Relaxed structures: P63/mmc AuSn(0001) on Pmn21 Ag3PS4(010)

6 cells of AuSn(0001) on 2 of Ag3PS4(010), with [1-100] along [100]; the film is strained by +0.7% and −0.2% in the plane and +0.1% along its normal. The learned potential PET-MAD placed the film on the substrate, for up to three pairs of terminations. DFT then relaxed up to 6 Å on each side of the interface, with the rest of the substrate held and the rest of the film rigid, and the same atoms of each slab alone.

The interface (48 Ag, 30 Au, 16 P, 64 S and 30 Sn atoms), relaxed in r2SCAN+rVV10:
188
Lattice="0 7.5571 0 -12.9774 0 0 0 0 53.76" pbc="T T F"
S -6.92 2.116 7.055
S -0.432 2.116 7.055
S -6.921 5.45 7.062
S -0.432 5.45 7.062
Ag -9.123 1.743 8.034
Ag -2.635 1.743 8.034
Ag -9.127 5.804 8.045
Ag -2.638 5.804 8.045
P -12.803 3.782 8.098
S -10.75 3.775 8.098
P -6.315 3.782 8.098
S -4.261 3.775 8.098
Ag -6.659 0.006 8.517
Ag -0.17 0.006 8.517
S -10.489 0 9.107
S -4 0 9.107
S -7.201 3.778 9.992
S -0.712 3.778 9.992
Ag -9.858 3.776 10.493
Ag -3.369 3.776 10.493
S -7.51 7.554 10.931
S -1.022 7.554 10.931
P -9.559 0 10.953
P -3.07 0 10.953
Ag -12.65 2.185 11.604
Ag -6.161 2.185 11.604
Ag -12.65 5.371 11.605
Ag -6.161 5.371 11.605
S -10.201 1.675 11.962
S -3.712 1.675 11.962
S -10.201 5.882 11.962
S -3.712 5.882 11.962
S -6.957 2.103 14.09
S -0.468 2.103 14.09
S -6.957 5.454 14.09
S -0.468 5.454 14.09
Ag -9.396 1.687 14.408
Ag -2.907 1.687 14.408
Ag -9.396 5.87 14.408
Ag -2.907 5.87 14.408
P -12.811 3.778 15.115
S -10.771 3.778 15.132
P -6.322 3.778 15.115
S -4.282 3.778 15.132
Ag -6.51 0 15.451
Ag -0.021 0 15.451
S -10.432 0 15.93
S -3.943 0 15.93
S -7.188 3.778 16.977
S -0.699 3.778 16.977
Ag -9.754 3.778 17.456
Ag -3.265 3.778 17.456
P -9.566 0 17.792
S -7.527 0 17.774
P -3.078 0 17.792
S -1.038 0 17.774
Ag -12.64 2.092 18.498
Ag -6.152 2.092 18.498
Ag -12.64 5.465 18.498
Ag -6.152 5.465 18.498
S -10.201 1.675 18.817
S -3.712 1.675 18.817
S -10.201 5.882 18.817
S -3.712 5.882 18.817
S -6.957 2.103 20.945
S -0.468 2.103 20.945
S -6.957 5.454 20.945
S -0.468 5.454 20.945
Ag -9.396 1.687 21.263
Ag -2.907 1.687 21.263
Ag -9.396 5.87 21.263
Ag -2.907 5.87 21.263
P -12.811 3.778 21.969
S -10.771 3.778 21.987
P -6.322 3.778 21.969
S -4.282 3.778 21.987
Ag -6.51 0 22.305
Ag -0.021 0 22.305
S -10.432 0 22.785
S -3.943 0 22.785
S -7.188 3.778 23.831
S -0.699 3.778 23.831
Ag -9.754 3.778 24.311
Ag -3.265 3.778 24.311
P -9.566 0 24.647
S -7.527 0 24.629
P -3.078 0 24.647
S -1.038 0 24.629
Ag -12.64 2.092 25.353
Ag -6.152 2.092 25.353
Ag -12.64 5.465 25.353
Ag -6.152 5.465 25.353
S -10.201 1.675 25.671
S -3.712 1.675 25.671
S -10.201 5.882 25.671
S -3.712 5.882 25.671
S -6.957 2.103 27.799
S -0.468 2.103 27.799
S -6.957 5.454 27.799
S -0.468 5.454 27.799
Ag -2.884 1.642 28.108
Ag -9.381 1.705 28.117
Ag -2.892 5.787 28.111
Ag -9.384 5.875 28.096
S -4.284 3.728 28.781
S -10.754 3.792 28.789
P -12.808 3.776 28.865
P -6.329 3.779 28.852
Ag -6.633 0.007 29.169
Ag -0.212 7.532 29.201
S -10.591 0.002 29.484
S -4.063 7.493 29.487
S -7.087 3.991 30.744
S -0.494 3.691 30.792
Ag -9.548 3.287 31.027
Ag -2.981 3.876 30.97
P -3.33 0.035 31.396
P -9.841 7.398 31.374
S -7.792 7.432 31.431
S -1.298 0.368 31.471
S -4.182 1.792 32.143
S -10.573 5.565 32.059
S -4.01 5.857 32.298
Ag -0.344 5.804 32.414
S -10.681 1.407 32.463
Ag -6.915 2.256 32.563
Ag -8.337 4.59 33.664
Ag -0.185 0.927 33.883
Au -7.003 7.13 33.864
Au -0.476 3.684 34.188
Au -9.109 1.941 34.305
Au -2.687 5.512 34.303
Au -4.817 1.512 34.431
Au -11.183 5.563 34.421
Sn -2.636 2.745 35.605
Sn -5.039 6.461 35.646
Sn -6.971 2.825 35.674
Sn -8.972 6.591 35.732
Sn -11.352 2.765 35.755
Sn -0.539 6.468 35.784
Au -0.555 1.44 36.962
Au -4.88 1.304 37.128
Au -9.117 1.405 37.097
Au -2.731 5.131 37.07
Au -11.399 5.187 37.126
Au -7.019 5.154 37.088
Sn -7.028 0.074 38.51
Sn -2.654 0.122 38.473
Sn -11.366 0.167 38.483
Sn -9.204 3.916 38.48
Sn -4.837 3.896 38.516
Sn -0.562 3.862 38.487
Au -9.181 1.409 39.89
Au -4.855 1.409 39.89
Au -0.529 1.409 39.89
Au -11.344 5.188 39.89
Au -7.018 5.188 39.89
Au -2.692 5.188 39.89
Sn -11.344 2.677 41.288
Sn -7.018 2.677 41.288
Sn -2.692 2.677 41.288
Sn -9.181 6.455 41.288
Sn -4.855 6.455 41.288
Sn -0.529 6.455 41.288
Au -9.184 1.407 42.691
Au -4.858 1.407 42.691
Au -0.532 1.407 42.691
Au -11.347 5.186 42.691
Au -7.021 5.186 42.691
Au -2.695 5.186 42.691
Sn -11.347 0.141 44.119
Sn -7.021 0.141 44.119
Sn -2.695 0.141 44.119
Sn -9.184 3.919 44.119
Sn -4.858 3.919 44.119
Sn -0.532 3.919 44.119
Au -9.187 1.414 45.565
Au -4.862 1.414 45.565
Au -0.536 1.414 45.565
Au -11.35 5.192 45.565
Au -7.024 5.192 45.565
Au -2.699 5.192 45.565
Sn -11.351 2.682 46.738
Sn -7.025 2.682 46.738
Sn -2.699 2.682 46.738
Sn -9.188 6.461 46.738
Sn -4.862 6.461 46.738
Sn -0.536 6.461 46.738

The strained slab of P63/mmc AuSn(0001) alone (30 Au and 30 Sn atoms), relaxed in r2SCAN+rVV10:
60
Lattice="0 7.5571 0 -12.9774 0 0 0 0 25.92" pbc="T T F"
Au -7.017 0.427 6.634
Au -0.53 4.208 6.632
Au -4.653 1.811 7.048
Au -11.145 5.595 7.048
Au -2.894 5.587 7.049
Au -9.382 1.808 7.051
Sn -11.608 2.824 8.05
Sn -2.427 2.822 8.053
Sn -8.916 6.599 8.054
Sn -5.119 6.601 8.053
Sn -7.017 2.8 8.227
Sn -0.531 6.581 8.227
Au -0.526 1.449 9.557
Au -7.016 5.226 9.557
Au -9.099 1.255 9.75
Au -4.929 1.256 9.748
Au -11.418 5.034 9.748
Au -2.611 5.035 9.749
Sn -11.375 0.093 10.986
Sn -2.656 0.094 10.988
Sn -9.145 3.871 10.989
Sn -4.886 3.872 10.987
Sn -7.014 0.06 11.157
Sn -0.525 3.839 11.156
Au -9.179 1.399 12.487
Au -4.853 1.399 12.487
Au -0.527 1.399 12.487
Au -11.342 5.177 12.487
Au -7.016 5.177 12.487
Au -2.69 5.177 12.487
Sn -11.342 2.666 13.885
Sn -7.016 2.666 13.885
Sn -2.69 2.666 13.885
Sn -9.179 6.445 13.885
Sn -4.853 6.445 13.885
Sn -0.527 6.445 13.885
Au -9.181 1.397 15.289
Au -4.856 1.397 15.289
Au -0.53 1.397 15.289
Au -11.344 5.175 15.289
Au -7.019 5.175 15.289
Au -2.693 5.175 15.289
Sn -11.345 0.13 16.716
Sn -7.019 0.13 16.716
Sn -2.693 0.13 16.716
Sn -9.182 3.909 16.716
Sn -4.856 3.909 16.716
Sn -0.53 3.909 16.716
Au -9.185 1.403 18.162
Au -4.859 1.403 18.162
Au -0.533 1.403 18.162
Au -11.348 5.182 18.162
Au -7.022 5.182 18.162
Au -2.696 5.182 18.162
Sn -11.348 2.672 19.336
Sn -7.023 2.672 19.336
Sn -2.697 2.672 19.336
Sn -9.185 6.45 19.336
Sn -4.86 6.45 19.336
Sn -0.534 6.45 19.336

The interface (48 Ag, 30 Au, 16 P, 64 S and 30 Sn atoms), relaxed in r2SCAN+rVV10:
188
Lattice="0 7.5571 0 -12.9774 0 0 0 0 53.76" pbc="T T F"
S -6.92 2.116 6.783
S -0.432 2.116 6.783
S -6.921 5.45 6.79
S -0.432 5.45 6.79
Ag -9.123 1.743 7.762
Ag -2.635 1.743 7.762
P -12.803 3.782 7.826
S -10.75 3.775 7.826
P -6.315 3.782 7.826
S -4.261 3.775 7.826
Ag -9.127 5.804 7.773
Ag -2.638 5.804 7.773
Ag -6.659 0.006 8.245
Ag -0.17 0.006 8.245
S -10.489 0 8.835
S -4 0 8.835
S -7.201 3.778 9.72
S -0.712 3.778 9.72
Ag -9.858 3.776 10.221
Ag -3.369 3.776 10.221
P -9.559 0 10.681
P -3.07 0 10.681
S -7.51 7.554 10.659
S -1.022 7.554 10.659
Ag -12.65 2.185 11.332
Ag -6.161 2.185 11.332
Ag -12.65 5.371 11.333
Ag -6.161 5.371 11.333
S -10.201 1.675 11.69
S -3.712 1.675 11.69
S -10.201 5.882 11.69
S -3.712 5.882 11.69
S -6.957 2.103 13.818
S -0.468 2.103 13.818
S -6.957 5.454 13.818
S -0.468 5.454 13.818
Ag -9.396 1.687 14.136
Ag -2.907 1.687 14.136
Ag -9.396 5.87 14.136
Ag -2.907 5.87 14.136
P -12.811 3.778 14.843
P -6.322 3.778 14.843
S -10.771 3.778 14.86
S -4.282 3.778 14.86
Ag -6.51 0 15.179
Ag -0.021 0 15.179
S -10.432 0 15.658
S -3.943 0 15.658
S -7.188 3.778 16.705
S -0.699 3.778 16.705
Ag -9.754 3.778 17.184
Ag -3.265 3.778 17.184
P -9.566 0 17.52
S -7.527 0 17.503
P -3.078 0 17.52
S -1.038 0 17.503
Ag -12.64 2.092 18.226
Ag -6.152 2.092 18.226
Ag -12.64 5.465 18.226
Ag -6.152 5.465 18.226
S -10.201 1.675 18.544
S -3.712 1.675 18.544
S -10.201 5.882 18.544
S -3.712 5.882 18.544
S -6.957 2.103 20.673
S -0.468 2.103 20.673
S -6.957 5.454 20.673
S -0.468 5.454 20.673
Ag -9.396 1.687 20.991
Ag -2.907 1.687 20.991
Ag -9.396 5.87 20.991
Ag -2.907 5.87 20.991
P -12.811 3.778 21.697
S -10.771 3.778 21.715
P -6.322 3.778 21.697
S -4.282 3.778 21.715
Ag -6.51 0 22.033
Ag -0.021 0 22.033
S -10.432 0 22.513
S -3.943 0 22.513
S -7.188 3.778 23.559
S -0.699 3.778 23.559
Ag -9.754 3.778 24.039
Ag -3.265 3.778 24.039
P -9.566 0 24.375
S -7.527 0 24.357
P -3.078 0 24.375
S -1.038 0 24.357
Ag -12.64 2.092 25.081
Ag -6.152 2.092 25.081
Ag -12.64 5.465 25.081
Ag -6.152 5.465 25.081
S -10.201 1.675 25.399
S -3.712 1.675 25.399
S -10.201 5.882 25.399
S -3.712 5.882 25.399
S -6.957 2.103 27.527
S -0.468 2.103 27.527
S -6.957 5.454 27.527
S -0.468 5.454 27.527
Ag -9.39 1.696 27.829
Ag -2.891 1.703 27.828
Ag -9.391 5.826 27.846
Ag -2.888 5.903 27.834
S -4.253 3.799 28.493
P -12.81 3.786 28.579
S -10.768 3.762 28.569
P -6.302 3.772 28.576
Ag -6.437 7.55 28.753
Ag -0.159 0.026 28.951
S -10.529 7.552 29.246
S -3.953 0.026 29.318
S -6.971 3.571 30.49
S -0.643 3.887 30.484
Ag -3.194 3.845 30.802
Ag -9.463 3.86 30.777
S -7.627 0.087 30.991
P -9.677 0.056 31.106
P -3.142 7.547 31.203
S -1.126 7.369 31.289
Ag -12.873 1.939 31.893
Ag -6.481 5.551 31.909
S -3.959 1.722 32.097
S -10.295 1.755 32.066
S -10.416 5.88 32.061
S -3.903 5.905 32.189
Ag -12.883 4.59 32.985
Ag -6.377 0.769 33.079
Sn -2.136 5.502 34.423
Sn -8.578 1.724 34.522
Sn -12.867 1.647 34.619
Sn -6.402 5.325 34.614
Sn -10.543 5.563 34.696
Sn -4.075 1.643 34.773
Au -12.752 4.177 35.747
Au -6.296 0.283 35.811
Au -1.969 0.304 35.803
Au -10.643 0.476 35.805
Au -8.529 4.131 35.838
Au -4.146 4.196 35.756
Sn -6.326 2.878 37.231
Sn -1.913 2.903 37.214
Sn -10.644 2.843 37.329
Sn -4.112 6.582 37.317
Sn -12.799 6.678 37.254
Sn -8.448 6.676 37.267
Au -10.635 0.358 38.645
Au -6.282 0.371 38.628
Au -1.951 0.402 38.634
Au -4.141 4.103 38.62
Au -12.79 4.166 38.618
Au -8.426 4.148 38.651
Sn -12.79 1.649 40.036
Sn -8.464 1.649 40.036
Sn -4.138 1.649 40.036
Sn -10.627 5.428 40.036
Sn -6.301 5.428 40.036
Sn -1.975 5.428 40.036
Au -10.627 0.381 41.434
Au -6.301 0.381 41.434
Au -1.975 0.381 41.434
Au -12.79 4.16 41.434
Au -8.464 4.16 41.434
Au -4.138 4.16 41.434
Sn -10.625 2.894 42.873
Sn -6.299 2.894 42.873
Sn -1.973 2.894 42.873
Sn -12.788 6.672 42.873
Sn -8.462 6.672 42.873
Sn -4.136 6.672 42.873
Au -10.624 0.387 44.228
Au -6.298 0.387 44.228
Au -1.973 0.387 44.228
Au -12.787 4.165 44.228
Au -8.461 4.165 44.228
Au -4.136 4.165 44.228
Sn -12.795 1.641 45.867
Sn -8.469 1.641 45.867
Sn -4.143 1.641 45.867
Sn -10.632 5.42 45.867
Sn -6.306 5.42 45.867
Sn -1.98 5.42 45.867
Au -10.633 0.367 47.031
Au -6.308 0.367 47.031
Au -1.982 0.367 47.031
Au -12.796 4.146 47.031
Au -8.47 4.146 47.031
Au -4.145 4.146 47.031

The strained slab of P63/mmc AuSn(0001) alone (30 Au and 30 Sn atoms), relaxed in r2SCAN+rVV10:
60
Lattice="0 7.5571 0 -12.9774 0 0 0 0 25.6" pbc="T T F"
Sn -12.783 1.602 6.542
Sn -8.457 1.602 6.542
Sn -4.131 1.601 6.542
Sn -10.62 5.381 6.543
Sn -6.293 5.38 6.542
Sn -1.968 5.38 6.542
Au -10.62 0.337 7.8
Au -6.294 0.336 7.8
Au -1.968 0.336 7.801
Au -12.782 4.115 7.8
Au -8.457 4.115 7.8
Au -4.131 4.114 7.801
Sn -10.618 2.847 9.2
Sn -6.293 2.847 9.2
Sn -1.966 2.846 9.2
Sn -12.781 6.625 9.2
Sn -8.456 6.625 9.2
Sn -4.13 6.625 9.2
Au -10.616 0.366 10.643
Au -6.29 0.366 10.643
Au -1.965 0.366 10.643
Au -12.779 4.145 10.643
Au -8.453 4.145 10.643
Au -4.128 4.145 10.643
Sn -12.778 1.648 12.028
Sn -8.452 1.648 12.028
Sn -4.126 1.648 12.028
Sn -10.615 5.426 12.028
Sn -6.289 5.426 12.028
Sn -1.963 5.426 12.028
Au -10.615 0.38 13.426
Au -6.289 0.38 13.426
Au -1.963 0.38 13.426
Au -12.778 4.159 13.426
Au -8.452 4.159 13.426
Au -4.126 4.159 13.426
Sn -10.612 2.893 14.865
Sn -6.287 2.893 14.865
Sn -1.961 2.893 14.865
Sn -12.775 6.671 14.865
Sn -8.45 6.671 14.865
Sn -4.124 6.671 14.865
Au -10.612 0.386 16.221
Au -6.286 0.386 16.221
Au -1.96 0.386 16.221
Au -12.775 4.164 16.221
Au -8.449 4.164 16.221
Au -4.123 4.164 16.221
Sn -12.782 1.64 17.86
Sn -8.457 1.64 17.86
Sn -4.131 1.64 17.86
Sn -10.619 5.419 17.86
Sn -6.294 5.419 17.86
Sn -1.968 5.419 17.86
Au -10.621 0.366 19.023
Au -6.295 0.366 19.023
Au -1.969 0.366 19.023
Au -12.784 4.144 19.023
Au -8.458 4.144 19.023
Au -4.132 4.144 19.023
